Relaxed crystal structures

La2MnIrN4 (P21/m), relaxed in r2SCAN:
{"group": "P2_1/m", "cell": {"a": 3.93, "b": 3.797, "c": 16.084, "beta": 91.31}, "sites": [["La", "2e", 0.2156, 0.25, 0.1942], ["La", "2e", 0.242, 0.25, 0.4128], ["Mn", "2e", 0.2694, 0.25, 0.6823], ["Ir", "2e", 0.4099, 0.25, 0.9569], ["N", "2e", 0.2224, 0.25, 0.8579], ["N", "2e", 0.2556, 0.25, 0.5696], ["N", "2e", 0.7303, 0.25, 0.2929], ["N", "2e", 0.7611, 0.25, 0.7018]]}

La2MnIrN4 (I4/mmm), relaxed in r2SCAN:
{"group": "I4/mmm", "cell": {"a": 5.559, "c": 7.126}, "sites": [["La", "4d", 0, 0.5, 0.25], ["Mn", "2a", 0, 0, 0], ["Ir", "2b", 0, 0, 0.5], ["N", "8h", 0.2454, 0.2454, 0]]}

La2MnIrN4 (P4/mmm), relaxed in r2SCAN:
{"group": "P4/mmm", "cell": {"a": 3.938, "c": 7.606}, "sites": [["La", "2h", 0.5, 0.5, 0.2205], ["Mn", "1a", 0, 0, 0], ["Ir", "1b", 0, 0, 0.5], ["N", "2f", 0, 0.5, 0], ["N", "2g", 0, 0, 0.261]]}

La2MnIrN4 (C2/c), relaxed in r2SCAN:
{"group": "C2/c", "cell": {"a": 9.337, "b": 5.784, "c": 9.106, "beta": 110.24}, "sites": [["La", "8f", 0.3734, 0.2554, 0.375], ["Mn", "4e", 0, 0.3085, 0.25], ["Ir", "4c", 0.25, 0.25, 0], ["N", "8f", 0.1312, 0.479, 0.397], ["N", "8f", 0.1126, 0.1791, 0.1378]]}

La2MnIrN4 (P3121), relaxed in r2SCAN:
{"group": "P3_121", "cell": {"a": 5.56, "c": 12.908}, "sites": [["La", "6c", 0.332, 0.3477, 0.2483], ["Mn", "3a", 0.716, 0, "1/3"], ["Ir", "3b", 0.6621, 0, "5/6"], ["N", "6c", 0.2115, 0.018, 0.0922], ["N", "6c", 0.2395, 0.5338, 0.0872]]}

La2MnIrN4 (P21/c), relaxed in r2SCAN:
{"group": "P2_1/c", "cell": {"a": 9.207, "b": 5.532, "c": 9.683, "beta": 110.35}, "sites": [["La", "4e", 0.1227, 0.4662, 0.871], ["La", "4e", 0.3764, -0.0128, 0.1269], ["Mn", "4e", 0.7507, 0.9765, 0.2781], ["Ir", "2a", 0, 0, 0], ["Ir", "2d", 0.5, 0, 0.5], ["N", "4e", 0.6096, 0.0233, 0.3616], ["N", "4e", 0.8964, 0.7651, 0.3704], ["N", "4e", 0.8646, 0.2665, 0.3296], ["N", "4e", 0.6348, 0.8103, 0.1034]]}

La2MnIrN4 (I41/a), relaxed in r2SCAN:
{"group": "I4_1/a", "origin": 2, "cell": {"a": 10.932, "c": 15.472}, "sites": [["La", "4a", 0, 0.25, 0.125], ["La", "4b", 0, 0.25, 0.625], ["La", "8e", 0, 0.25, 0.3721], ["La", "16f", 0.2541, 0.005, 0.1122], ["Mn", "16f", 0.2356, 0.2393, 0.986], ["Ir", "8c", 0, 0, 0], ["Ir", "8d", 0, 0, 0.5], ["N", "16f", 0.262, 0.2673, 0.8747], ["N", "16f", 0.1183, 0.1326, 0.0098], ["N", "16f", 0.1534, 0.3847, 0.0167], ["N", "16f", 0.3785, 0.1515, 0.0169]]}

La2MnIrN4 (Pnma), relaxed in r2SCAN:
{"group": "Pbnm", "cell": {"a": 5.667, "b": 10.547, "c": 7.709}, "sites": [["La", "8d", 0.7458, 0.8727, 0.497], ["Mn", "4c", 0.8013, 0.6183, 0.25], ["Ir", "4c", 0.2277, 0.8775, 0.25], ["N", "4c", 0.9602, 0.7624, 0.25], ["N", "4c", 0.9869, 0.4815, 0.25], ["N", "8d", 0.6853, 0.618, 0.0225]]}

La2MnIrN4 (I41/acd), relaxed in r2SCAN:
{"group": "I4_1/acd", "origin": 2, "cell": {"a": 10.926, "c": 15.438}, "sites": [["La", "8a", 0, 0.25, 0.375], ["La", "8b", 0, 0.25, 0.125], ["La", "16f", 0.2546, 0.5046, 0.125], ["Mn", "16e", 0.0249, 0, 0.25], ["Ir", "16c", 0, 0, 0], ["N", "32g", 0.1154, 0.1345, 0.2433], ["N", "32g", 0.9669, 0.0043, 0.3649]]}

La2MnIrN4 (Cmmm), relaxed in r2SCAN:
{"group": "Cmmm", "cell": {"a": 7.992, "b": 7.124, "c": 3.882}, "sites": [["La", "4f", 0.25, 0.25, 0.5], ["Mn", "2a", 0, 0, 0], ["Ir", "2b", 0.5, 0, 0], ["N", "4g", 0.2445, 0, 0], ["N", "2d", 0, 0, 0.5], ["N", "2c", 0.5, 0, 0.5]]}

La2MnIrN4 (P4/mmm), relaxed in r2SCAN:
{"group": "P4/mmm", "cell": {"a": 3.942, "c": 7.128}, "sites": [["La", "2h", 0.5, 0.5, 0.2404], ["Mn", "1a", 0, 0, 0], ["Ir", "1b", 0, 0, 0.5], ["N", "2f", 0, 0.5, 0], ["N", "2e", 0, 0.5, 0.5]]}

La2MnIrN4 (C2/m), relaxed in r2SCAN:
{"group": "C2/m", "cell": {"a": 7.789, "b": 15.233, "c": 5.395, "beta": 134.01}, "sites": [["La", "8j", 0.2482, 0.1264, 0.4979], ["Mn", "4i", 0.2083, 0, 0.9566], ["Ir", "4e", 0.25, 0.25, 0], ["N", "2a", 0, 0, 0], ["N", "2c", 0, 0, 0.5], ["N", "4g", 0, 0.2393, 0], ["N", "8j", 0.179, 0.3852, 0.9179]]}

La2MnIrN4 (P4/mmm), relaxed in r2SCAN:
{"group": "P4/mmm", "cell": {"a": 3.933, "c": 35.992}, "sites": [["La", "2h", 0.5, 0.5, 0.0491], ["La", "2h", 0.5, 0.5, 0.1465], ["La", "2h", 0.5, 0.5, 0.2427], ["La", "2h", 0.5, 0.5, 0.3467], ["La", "2h", 0.5, 0.5, 0.4491], ["Mn", "1a", 0, 0, 0], ["Mn", "2g", 0, 0, 0.0984], ["Mn", "2g", 0, 0, 0.1971], ["Ir", "2g", 0, 0, 0.2965], ["Ir", "2g", 0, 0, 0.3983], ["Ir", "1b", 0, 0, 0.5], ["N", "2f", 0, 0.5, 0], ["N", "4i", 0, 0.5, 0.0994], ["N", "4i", 0, 0.5, 0.1981], ["N", "4i", 0, 0.5, 0.2983], ["N", "4i", 0, 0.5, 0.3986], ["N", "2e", 0, 0.5, 0.5]]}
